Relaxed surfaces of Co5Ni2 (C2/m)

Miller indices refer to the conventional cell with roughly a = 7.8 Å, b = 3.5 Å, c = 5.6 Å, beta = 98.4°. A slab's termination, or an adsorbate's site, needn't be the most stable one. Unless it was free, the lattice is the bulk crystal's, which may come from another functional.

A (112) slab (20 Co and 8 Ni atoms, net moment 40.6 μB), relaxed in RPBE:
28
Lattice="4.3405 0 0 -2.1422 8.8206 0 0 0 20.1805" pbc="T T F"
Ni 2.943 2.548 7.026
Ni -1.385 7.589 7.04
Co 2.938 0.02 7.062
Co 0.761 1.29 7.069
Co 0.77 3.798 7.067
Co 2.951 5.064 7.068
Co 0.772 6.327 7.069
Co 3.646 1.274 9.032
Co 1.48 2.536 9.037
Co -0.692 3.81 9.033
Co -0.676 6.316 9.038
Co 1.487 7.579 9.029
Ni 1.468 0.019 9.076
Ni 1.484 5.048 9.067
Co 2.168 1.26 11.149
Ni 0.006 2.514 11.104
Co 0.008 5.038 11.143
Ni 2.188 6.306 11.114
Co 0.024 7.545 11.148
Co 2.192 8.819 11.144
Co 2.185 3.776 11.151
Co 0.713 1.243 13.111
Co 2.876 2.513 13.118
Ni 0.716 3.765 13.141
Co 2.9 5.028 13.112
Co 0.721 6.29 13.113
Co -1.438 7.556 13.114
Ni 0.729 8.806 13.154

A (112) slab with H added as an adsorbate (40 Co, 1 H and 16 Ni atoms, net moment 81.2 μB), relaxed in RPBE with the first 28 atoms held:
57
Lattice="8.6811 0 0 -2.1422 8.8206 0 0 0 20.1805" pbc="T T F"
Co 2.938 0.02 5.812
Co 7.279 0.02 5.812
Co 0.761 1.29 5.819
Co 5.102 1.29 5.819
Ni 2.943 2.548 5.776
Ni 7.284 2.548 5.776
Co 0.77 3.798 5.817
Co 5.11 3.798 5.817
Co 2.951 5.064 5.818
Co 7.291 5.064 5.818
Co 0.772 6.327 5.819
Co 5.112 6.327 5.819
Ni -1.385 7.589 5.79
Ni 2.956 7.589 5.79
Ni 1.468 0.019 7.826
Ni 5.809 0.019 7.826
Co 3.646 1.274 7.782
Co 7.987 1.274 7.782
Co 1.48 2.536 7.787
Co 5.821 2.536 7.787
Co -0.692 3.81 7.783
Co 3.648 3.81 7.783
Ni 1.484 5.048 7.817
Ni 5.824 5.048 7.817
Co -0.676 6.316 7.788
Co 3.665 6.316 7.788
Co 1.487 7.579 7.779
Co 5.827 7.579 7.779
Co 2.164 1.256 9.896
Co 6.506 1.256 9.894
Ni 0.002 2.51 9.851
Ni 4.344 2.511 9.851
Co 2.181 3.772 9.896
Co 6.524 3.775 9.904
Co 0.002 5.031 9.891
Co 4.343 5.035 9.889
Ni 2.178 6.302 9.867
Ni 6.523 6.302 9.867
Co 0.019 7.542 9.896
Co 4.359 7.54 9.894
Co 2.186 8.816 9.889
Co 6.529 8.81 9.894
Co 0.709 1.235 11.856
Co 5.053 1.24 11.858
Co 2.874 2.511 11.863
Co 7.213 2.506 11.864
Ni 0.717 3.752 11.886
Ni 5.053 3.759 11.886
Co 2.893 5.019 11.858
Co 7.232 5.012 11.888
Co 0.719 6.285 11.883
Co 5.038 6.284 11.86
Co -1.446 7.559 11.891
Co 2.897 7.556 11.858
Ni 0.73 8.811 11.898
Ni 5.066 8.8 11.899
H -0.729 6.284 12.865

A (112) slab with H added as an adsorbate (40 Co, 1 H and 16 Ni atoms, net moment 81.2 μB), relaxed in RPBE with the first 28 atoms held:
57
Lattice="8.6811 0 0 -2.1422 8.8206 0 0 0 20.1805" pbc="T T F"
Co 2.938 0.02 5.812
Co 7.279 0.02 5.812
Co 0.761 1.29 5.819
Co 5.102 1.29 5.819
Ni 2.943 2.548 5.776
Ni 7.284 2.548 5.776
Co 0.77 3.798 5.817
Co 5.11 3.798 5.817
Co 2.951 5.064 5.818
Co 7.291 5.064 5.818
Co 0.772 6.327 5.819
Co 5.112 6.327 5.819
Ni -1.385 7.589 5.79
Ni 2.956 7.589 5.79
Ni 1.468 0.019 7.826
Ni 5.809 0.019 7.826
Co 3.646 1.274 7.782
Co 7.987 1.274 7.782
Co 1.48 2.536 7.787
Co 5.821 2.536 7.787
Co -0.692 3.81 7.783
Co 3.648 3.81 7.783
Ni 1.484 5.048 7.817
Ni 5.824 5.048 7.817
Co -0.676 6.316 7.788
Co 3.665 6.316 7.788
Co 1.487 7.579 7.779
Co 5.827 7.579 7.779
Co 2.161 1.257 9.894
Co 6.506 1.259 9.898
Ni 0.002 2.512 9.854
Ni 4.341 2.51 9.851
Co 2.177 3.771 9.903
Co 6.522 3.774 9.901
Co 0 5.033 9.884
Co 4.341 5.035 9.889
Ni 2.179 6.303 9.865
Ni 6.524 6.301 9.868
Co 0.02 7.542 9.896
Co 4.357 7.539 9.896
Co 2.186 8.815 9.889
Co 6.526 8.813 9.891
Co 0.708 1.239 11.854
Co 5.044 1.239 11.859
Co 2.869 2.508 11.86
Co 7.199 2.492 11.866
Ni 0.707 3.762 11.935
Ni 5.055 3.761 11.884
Co 2.91 5.021 11.858
Co 7.229 5.023 11.892
Co 0.708 6.288 11.883
Co 5.058 6.284 11.859
Co -1.45 7.567 11.863
Co 2.892 7.554 11.859
Ni 0.723 8.799 11.896
Ni 5.06 8.796 11.903
H 0.012 5.005 12.88

A (112) slab (30 Co and 12 Ni atoms, net moment 63.8 μB), relaxed in r2SCAN:
42
Lattice="4.2656 0 0 -2.0832 8.6874 0 0 0 24.1025" pbc="T T F"
Ni 2.932 2.526 7.016
Co 2.918 0.048 7.064
Co 0.79 1.293 7.075
Co 0.802 3.771 7.086
Co 2.932 5.007 7.065
Co 0.803 6.247 7.07
Ni -1.305 7.512 7.05
Ni 1.456 0.021 9.03
Co 3.605 1.274 8.998
Co 1.483 2.514 9.008
Co -0.651 3.76 8.997
Co -0.639 6.231 9.002
Co 1.5 7.474 9.002
Ni 1.487 4.993 9.058
Co 4.258 -0.001 11.044
Co 2.135 1.233 11.048
Ni 0.017 2.487 11.042
Ni 2.168 6.204 11.042
Co 2.157 3.719 11.062
Co 0.019 4.961 11.06
Co 0.042 7.439 11.06
Co 0.698 1.217 13.043
Co 2.826 2.46 13.041
Co -1.408 7.427 13.042
Ni 0.7 3.691 13.061
Co 2.847 4.946 13.055
Co 0.725 6.179 13.059
Ni 0.732 8.661 13.06
Ni 3.496 1.185 15.045
Co 1.368 2.418 15.106
Co -0.765 3.664 15.095
Co 1.378 4.904 15.104
Ni -0.739 6.157 15.073
Co 1.399 7.391 15.101
Co -0.727 8.634 15.101
Co 2.051 1.171 17.038
Co -0.085 2.408 17.017
Co -0.073 4.885 17.027
Co 2.065 6.13 17.038
Co 2.097 8.618 17.033
Ni 2.051 3.652 17.087
Ni -0.061 7.354 17.052

A (31-1) slab (30 Co and 12 Ni atoms, net moment 64.1 μB), relaxed in r2SCAN:
42
Lattice="6.4853 0 0 3.2079 5.6965 0 0 0 24.1278" pbc="T T F"
Ni 6.949 2.465 7.021
Ni 2.76 3.256 7.018
Co 0.004 0.007 7.064
Co 2.299 0.837 7.07
Co 4.637 1.634 7.09
Co 5.069 4.063 7.075
Co 7.394 4.88 7.075
Co 0.898 1.102 9
Co 3.217 1.921 9.007
Co 5.537 2.736 9.021
Co 7.843 3.55 9.004
Co 3.663 4.364 9.007
Ni 5.978 5.183 9.039
Ni 5.068 0.29 9.053
Ni 1.804 2.226 11.045
Ni 4.102 3.029 11.045
Co 3.655 0.588 11.071
Co 5.973 1.408 11.075
Co 6.417 3.849 11.068
Co 8.727 4.662 11.068
Co 4.55 5.474 11.055
Ni 6.419 0.064 13.083
Co 2.249 0.882 13.053
Co 4.567 1.703 13.056
Co 6.881 2.513 13.072
Co 2.703 3.325 13.059
Co 5.013 4.138 13.059
Ni 7.328 4.957 13.083
Co 5.005 0.369 15.121
Co 0.839 1.188 15.128
Ni 3.154 2 15.075
Ni 5.452 2.804 15.089
Co 7.768 3.623 15.121
Co 3.587 4.437 15.124
Co 5.894 5.25 15.107
Co 3.585 0.657 17.038
Co 5.923 1.453 17.058
Co 1.733 2.283 17.064
Co 4.036 3.107 17.053
Co 6.361 3.924 17.053
Ni 8.67 4.73 17.11
Ni 4.482 5.521 17.107

A (111) slab (40 Co and 16 Ni atoms, net moment 86.6 μB), relaxed in r2SCAN:
56
Lattice="4.2656 0 0 1.4347 12.9962 0 0 0 24.7893" pbc="T T F"
Co 1.452 12.903 7.173
Co 3.579 11.767 7.508
Co 2.849 5.242 7.551
Ni 0.718 4.124 7.828
Ni 1.43 10.601 7.809
Co 2.823 2.963 8.242
Co 3.553 9.452 8.237
Co 0.677 1.806 8.532
Co 1.423 8.271 8.569
Ni 2.787 0.623 8.885
Ni 3.53 7.119 8.913
Co 1.356 5.948 9.25
Co 2.11 12.419 9.321
Co 3.513 4.741 9.705
Co 4.242 11.225 9.701
Co 1.368 3.563 10.108
Co 2.108 10.033 10.078
Ni 3.49 2.37 10.476
Ni 4.234 8.863 10.475
Co 1.349 1.213 10.85
Co 2.088 7.688 10.834
Co 3.477 0.027 11.236
Co 4.213 6.515 11.237
Ni 2.061 5.344 11.628
Ni 2.776 11.842 11.631
Co 4.182 4.156 12.025
Co 4.897 10.657 12.026
Co 2.055 2.98 12.404
Co 2.768 9.468 12.385
Co 4.192 1.79 12.764
Co 4.906 8.292 12.764
Ni 2.047 0.606 13.158
Ni 2.762 7.104 13.161
Co 4.876 5.933 13.552
Co 5.611 12.421 13.553
Co 3.474 11.235 13.94
Co 2.735 4.76 13.955
Ni 0.589 3.584 14.314
Ni 1.333 10.078 14.313
Co 2.716 2.414 14.711
Co 3.455 8.885 14.682
Co 0.582 1.223 15.088
Co 1.31 7.707 15.085
Co 2.713 0.029 15.468
Co 3.467 6.5 15.539
Ni 1.293 5.328 15.877
Ni 2.037 11.825 15.904
Co 3.4 4.177 16.22
Co 4.146 10.642 16.257
Co 2 9.484 16.547
Co 1.27 2.995 16.552
Ni 3.393 1.847 16.981
Ni 4.105 8.324 16.961
Co 1.975 7.206 17.238
Co 1.244 0.681 17.281
Co 4.806 12.542 17.617

A (421) slab (45 Co and 18 Ni atoms, net moment 97.5 μB), relaxed in r2SCAN:
63
Lattice="7.4037 0 0 -0.7831 8.1512 0 0 0 23.9181" pbc="T T F"
Co 2.075 0.549 7.14
Co 6.189 1.709 7.139
Co 2.873 2.877 7.13
Ni 0.426 6.394 7.091
Ni 4.549 7.55 7.08
Co 7.012 4.052 7.151
Co 3.72 5.234 7.16
Co 7.402 0.002 8.218
Co 4.13 1.182 8.196
Co 0.851 2.322 8.209
Ni 4.968 3.481 8.204
Ni 1.647 4.673 8.194
Co 5.772 5.833 8.192
Co 2.498 6.978 8.203
Ni 2.065 0.602 9.507
Ni 6.179 1.775 9.498
Co 2.899 2.939 9.472
Co -0.392 4.108 9.486
Co 3.732 5.253 9.499
Co 0.447 6.406 9.494
Co 4.555 7.587 9.487
Co 0.008 0.047 10.71
Co 4.129 1.214 10.717
Co 0.846 2.378 10.715
Co 4.955 3.54 10.729
Co 1.675 4.706 10.722
Ni 5.801 5.866 10.719
Ni 2.507 7.038 10.712
Co 2.067 0.658 11.961
Co 6.196 1.814 11.956
Ni 2.913 2.985 11.962
Ni -0.381 4.158 11.956
Co 3.74 5.329 11.962
Co 0.465 6.485 11.957
Co 4.576 7.647 11.959
Ni 0.026 0.105 13.206
Ni 4.135 1.277 13.199
Co 0.857 2.437 13.196
Co 4.981 3.603 13.189
Co 1.686 4.765 13.203
Co 5.807 5.929 13.201
Co 2.524 7.096 13.208
Co 2.085 0.737 14.425
Co 6.204 1.89 14.419
Co 2.924 3.035 14.432
Co -0.367 4.204 14.446
Ni 3.757 5.368 14.42
Ni 0.467 6.541 14.411
Co 4.598 7.707 14.431
Co 0.035 0.165 15.715
Co 4.163 1.31 15.726
Ni 0.885 2.47 15.724
Ni 4.968 3.662 15.714
Co 1.681 4.821 15.709
Co 5.806 5.961 15.722
Co 2.534 7.141 15.7
Ni 2.106 0.749 16.827
Co 6.215 1.909 16.758
Co 2.924 3.091 16.767
Co -0.341 4.266 16.788
Co 3.746 5.434 16.779
Co 0.457 6.594 16.778
Ni 4.604 7.744 16.838
